Relaxed structures from a DFT study of the aqueous oxidation of the Ge-Si bond of GeH2(SiH3)-SiH3 (a cluster model of SiGe) by H2O2 with H3O⁺; 3 further explicit waters, its parts already together, one-step oxidation

They can include metastable forms and fragments. Learned potentials proposed many of the starting structures.

The reactants' complex (1 Ge, 19 H, 6 O and 2 Si atoms, charge +1, singlet), relaxed in B3LYP-D4 in a continuum of water:
28
pbc="F F F"
Si 1.995 -0.329 1.349
Ge 0.928 -2.277 0.462
Si -0.942 -2.953 1.79
O -2.466 2.224 0.882
O -2.088 0.905 1.325
O -0.12 1.468 -1.945
O 0.023 3.13 0.051
O 2.038 0.202 -2.494
O -1.931 -0.238 -1.192
H 3.144 0.082 0.501
H 2.497 -0.614 2.718
H 1.036 0.801 1.427
H 1.955 -3.432 0.413
H 0.474 -2.017 -0.992
H -1.955 -1.869 1.853
H -1.583 -4.168 1.222
H -0.492 -3.26 3.173
H -1.596 2.628 0.645
H -2.071 0.394 0.479
H 0.001 2.115 -1.173
H -0.826 0.788 -1.677
H 0.763 0.972 -2.127
H 0.119 4.065 -0.193
H 0.733 2.949 0.69
H 1.93 -0.726 -2.226
H 2.809 0.517 -1.994
H -1.617 -1.155 -1.264
H -2.757 -0.201 -1.704

The products' complex (1 Ge, 19 H, 6 O and 2 Si atoms, charge +1, singlet), relaxed in B3LYP-D4 in a continuum of water:
28
pbc="F F F"
Si -2.407 -2.093 -1.045
Ge -2.173 -0.223 0.433
Si -0.165 -1.268 2.644
O -0.499 -0.405 1.256
O 0.872 1.891 1.017
O 0.306 0.782 -2.703
O 3.126 0.917 0.302
O 1.424 -0.898 -0.808
O 0.062 2.939 -1.124
H -1.424 -1.988 -2.149
H -2.169 -3.338 -0.274
H -3.787 -2.092 -1.59
H -2.069 1.159 -0.222
H -3.159 -0.216 1.617
H -0.887 -0.678 3.796
H -0.584 -2.68 2.47
H 1.298 -1.185 2.855
H 0.758 -0.835 -0.092
H 1.822 1.556 0.795
H 0.117 2.18 -1.771
H 0.738 0.126 -2.106
H 0.927 0.907 -3.436
H 2.724 0.124 -0.129
H 3.672 0.576 1.028
H 1.528 -1.845 -0.99
H 0.323 1.063 1.148
H -0.88 3.168 -1.069
H 0.509 2.356 0.147
